Relaxed crystal structures

Rb2CdO2 (Pbcn), relaxed in r2SCAN:
{"group": "Pbcn", "cell": {"a": 10.594, "b": 6.378, "c": 6.272}, "sites": [["Rb", "8d", 0.3444, 0.1102, 0.0991], ["Cd", "4c", 0, 0.0354, 0.25], ["O", "8d", 0.0957, 0.1889, -0.0173]]}

Rb2CdO2 (Pbcn), relaxed in HSE06:
{"group": "Pbcn", "cell": {"a": 10.631, "b": 6.419, "c": 6.269}, "sites": [["Rb", "8d", 0.3443, 0.1105, 0.0996], ["Cd", "4c", 0, 0.0334, 0.25], ["O", "8d", 0.0955, 0.1876, -0.0159]]}

Rb2Cd2O3 (P21/c), relaxed in r2SCAN:
{"group": "P2_1/c", "cell": {"a": 6.47, "b": 6.806, "c": 6.854, "beta": 115.73}, "sites": [["Rb", "4e", 0.3172, 0.8566, 0.5745], ["Cd", "4e", 0.1675, 0.1208, 0.9285], ["O", "4e", 0.0959, 0.1223, 0.2182], ["O", "2b", 0.5, 0, 0]]}

Rb6CdO4 (P63mc), relaxed in r2SCAN:
{"group": "P6_3mc", "cell": {"a": 9.079, "c": 6.924}, "sites": [["Rb", "6c", 0.1434, 0.8566, 0.54], ["Rb", "6c", 0.5374, 0.4626, 0.3708], ["Cd", "2b", "1/3", "2/3", 0.2632], ["O", "6c", 0.1967, 0.8033, 0.157], ["O", "2b", "1/3", "2/3", 0.5834]]}

RbNaCdO2 (I-4m2), relaxed in r2SCAN:
{"group": "I-4m2", "cell": {"a": 3.932, "c": 12.016}, "sites": [["Rb", "2a", 0, 0, 0], ["Na", "2c", 0, 0.5, 0.25], ["Cd", "2d", 0, 0.5, 0.75], ["O", "4e", 0, 0, 0.3394]]}

Rb10Cd2O7 (R-3), relaxed in r2SCAN:
{"group": "R-3", "cell": {"a": 11.275, "c": 13.376}, "sites": [["Rb", "18f", 0.2212, 0.2149, 0.0939], ["Rb", "9e", 0.5, 0, 0], ["Rb", "3b", 0, 0, 0.5], ["Cd", "6c", 0, 0, 0.2741], ["O", "18f", 0.2131, 0.1119, 0.3108], ["O", "3a", 0, 0, 0]]}

Rb4Na6Cd2O7 (R-3), relaxed in r2SCAN:
{"group": "R-3", "cell": {"a": 11.108, "c": 10.655}, "sites": [["Na", "18f", 0.2456, 0.1873, 0.0806], ["Rb", "9e", 0.5, 0, 0], ["Rb", "3b", 0, 0, 0.5], ["Cd", "6c", 0, 0, 0.2194], ["O", "18f", 0.2144, 0.1169, 0.2886], ["O", "3a", 0, 0, 0]]}

Rb4BaCdO4 (Cmc21), relaxed in r2SCAN:
{"group": "Cmc2_1", "cell": {"a": 8.905, "b": 15.967, "c": 7.002}, "sites": [["Rb", "8b", 0.1919, 0.9177, 0.54], ["Rb", "8b", 0.2035, 0.2092, 0.5137], ["Ba", "4a", 0, 0.5444, 0.367], ["Cd", "4a", 0, 0.3459, 0.2767], ["O", "4a", 0, 0.2173, 0.1805], ["O", "8b", 0.1819, 0.4347, 0.1782], ["O", "4a", 0, 0.3526, 0.5941]]}

Cs3RbCd2O4 (P21), relaxed in r2SCAN:
{"group": "P2_1", "cell": {"a": 6.356, "b": 11.051, "c": 6.621, "beta": 91.09}, "sites": [["Rb", "2a", 0.089, 0.34, 0.8771], ["Cs", "2a", 0.3996, 0.6495, 0.8734], ["Cs", "2a", 0.8967, 0.6565, 0.626], ["Cs", "2a", 0.5865, 0.3411, 0.6368], ["Cd", "2a", 0.2633, -0.0073, 0.7821], ["Cd", "2a", 0.7646, -0.0042, 0.7142], ["O", "2a", 1.0032, 0.0869, 0.9291], ["O", "2a", 0.5345, 0.898, 0.921], ["O", "2a", 0.0243, 0.9052, 0.5615], ["O", "2a", 0.4947, 0.0883, 0.5753]]}

Rb10Cd3O8 (Cm), relaxed in r2SCAN:
{"group": "Cm", "cell": {"a": 15.505, "b": 8.544, "c": 7.052, "beta": 92.3}, "sites": [["Rb", "2a", 0.857, 0, 0.04], ["Rb", "2a", 0.5292, 0, 0.3183], ["Rb", "4b", 0.9251, 0.2231, 0.5593], ["Rb", "4b", 0.0562, 0.2183, 0.0039], ["Rb", "4b", 0.2279, 0.3088, 0.3461], ["Rb", "4b", 0.7628, 0.3087, 0.8614], ["Cd", "2a", 0.3255, 0, 0.2565], ["Cd", "2a", 0.1485, 0, 0.5067], ["Cd", "2a", 0.659, 0, 0.7338], ["O", "2a", 0.1773, 0, 0.191], ["O", "2a", 0.2955, 0, 0.5638], ["O", "4b", 0.394, 0.2131, 0.1806], ["O", "2a", 0.7947, 0, 0.6569], ["O", "2a", 0.6532, 0, 0.0387], ["O", "4b", 0.606, 0.2559, 0.617]]}

Rb3K7Cd3O8 (Cm), relaxed in r2SCAN:
{"group": "Cm", "cell": {"a": 14.906, "b": 8.303, "c": 6.906, "beta": 90.83}, "sites": [["K", "2a", 0.857, 0, 0.04], ["Rb", "2a", 0.5368, 0, 0.3364], ["K", "4b", 0.9277, 0.2179, 0.5514], ["K", "4b", 0.0604, 0.2217, 0.0148], ["K", "4b", 0.2346, 0.3077, 0.3558], ["Rb", "4b", 0.7682, 0.3055, 0.8671], ["Cd", "2a", 0.3316, 0, 0.2521], ["Cd", "2a", 0.1488, 0, 0.5125], ["Cd", "2a", 0.66, 0, 0.7404], ["O", "2a", 0.1776, 0, 0.191], ["O", "2a", 0.3016, 0, 0.564], ["O", "4b", 0.3998, 0.2238, 0.18], ["O", "2a", 0.8019, 0, 0.649], ["O", "2a", 0.6654, 0, 0.0556], ["O", "4b", 0.6048, 0.2511, 0.6256]]}

K6CdO4 (P63mc), relaxed in r2SCAN:
{"group": "P6_3mc", "cell": {"a": 8.658, "c": 6.617}, "sites": [["K", "6c", 0.144, 0.856, 0.54], ["K", "6c", 0.5366, 0.4634, 0.3711], ["Cd", "2b", "1/3", "2/3", 0.2611], ["O", "6c", 0.192, 0.808, 0.15], ["O", "2b", "1/3", "2/3", 0.5943]]}

Rb3K7Cd3O8 (Cm), relaxed in PBEsol:
{"group": "Cm", "cell": {"a": 15.016, "b": 8.263, "c": 6.78, "beta": 92.53}, "sites": [["K", "2a", 0.857, 0, 0.04], ["Rb", "2a", 0.5409, 0, 0.3351], ["K", "4b", 0.9321, 0.2197, 0.553], ["Rb", "4b", 0.0631, 0.2169, 0.0069], ["K", "4b", 0.2394, 0.3083, 0.3529], ["K", "4b", 0.774, 0.3086, 0.865], ["Cd", "2a", 0.3351, 0, 0.257], ["Cd", "2a", 0.1568, 0, 0.5115], ["Cd", "2a", 0.6705, 0, 0.7384], ["O", "2a", 0.1859, 0, 0.186], ["O", "2a", 0.3079, 0, 0.5788], ["O", "4b", 0.3987, 0.2241, 0.1795], ["O", "2a", 0.81, 0, 0.6538], ["O", "2a", 0.6701, 0, 0.0559], ["O", "4b", 0.6125, 0.2495, 0.6137]]}

Rb3K7Cd3O8 (Cm), relaxed in PBEsol:
{"group": "Cm", "cell": {"a": 14.85, "b": 8.271, "c": 6.855, "beta": 90.98}, "sites": [["K", "2a", 0.857, 0, 0.04], ["Rb", "2a", 0.5373, 0, 0.3367], ["K", "4b", 0.9286, 0.217, 0.5495], ["K", "4b", 0.0609, 0.2228, 0.0133], ["K", "4b", 0.2347, 0.3071, 0.3562], ["Rb", "4b", 0.769, 0.3062, 0.8664], ["Cd", "2a", 0.3323, 0, 0.2522], ["Cd", "2a", 0.1494, 0, 0.5125], ["Cd", "2a", 0.6614, 0, 0.741], ["O", "2a", 0.1782, 0, 0.1896], ["O", "2a", 0.3021, 0, 0.5654], ["O", "4b", 0.4003, 0.2242, 0.1796], ["O", "2a", 0.8031, 0, 0.6493], ["O", "2a", 0.665, 0, 0.0571], ["O", "4b", 0.6047, 0.2509, 0.6252]]}

Rb5K5Cd3O8 (Cm), relaxed in r2SCAN:
{"group": "Cm", "cell": {"a": 15.471, "b": 8.325, "c": 6.768, "beta": 92.19}, "sites": [["K", "2a", 0.857, 0, 0.04], ["Rb", "2a", 0.5442, 0, 0.3327], ["Rb", "4b", 0.9343, 0.2239, 0.5715], ["Rb", "4b", 0.0676, 0.2135, 0.0125], ["K", "4b", 0.2433, 0.3082, 0.3534], ["K", "4b", 0.7721, 0.3084, 0.8671], ["Cd", "2a", 0.3391, 0, 0.2536], ["Cd", "2a", 0.1619, 0, 0.5082], ["Cd", "2a", 0.6715, 0, 0.739], ["O", "2a", 0.1926, 0, 0.1816], ["O", "2a", 0.3081, 0, 0.5756], ["O", "4b", 0.4014, 0.2227, 0.1725], ["O", "2a", 0.8067, 0, 0.656], ["O", "2a", 0.672, 0, 0.0588], ["O", "4b", 0.6193, 0.2509, 0.6141]]}

Rb5K5Cd3O8 (P1), relaxed in r2SCAN:
{"group": "P1", "cell": {"a": 8.732, "b": 8.759, "c": 6.8, "alpha": 91.82, "beta": 90.33, "gamma": 56.83}, "sites": [["K", "1a", 0.857, 0.857, 0.04], ["K", "1a", 0.4742, 0.4711, 0.8634], ["K", "1a", 0.9468, 0.5553, 0.3301], ["K", "1a", 0.486, 0.0792, 0.8418], ["K", "1a", 0.0855, 0.4728, 0.8487], ["Rb", "1a", 0.5942, 0.5257, 0.3285], ["Rb", "1a", 0.7393, 0.118, 0.501], ["Rb", "1a", 0.1686, 0.7308, 0.5314], ["Rb", "1a", 0.9128, 0.2466, -0.0343], ["Rb", "1a", 0.324, 0.8695, 0.0547], ["Cd", "1a", 0.3654, 0.3338, 0.2422], ["Cd", "1a", 0.2074, 0.1556, 0.4921], ["Cd", "1a", 0.689, 0.6773, 0.7117], ["O", "1a", 0.2041, 0.2133, 0.1738], ["O", "1a", 0.3441, 0.328, 0.5707], ["O", "1a", 0.2089, 0.6208, 0.1343], ["O", "1a", 0.6363, 0.2088, 0.1057], ["O", "1a", 0.8419, 0.7989, 0.658], ["O", "1a", 0.7012, 0.6284, 0.0215], ["O", "1a", 0.3797, 0.8783, 0.6265], ["O", "1a", 0.8982, 0.3605, 0.5852]]}
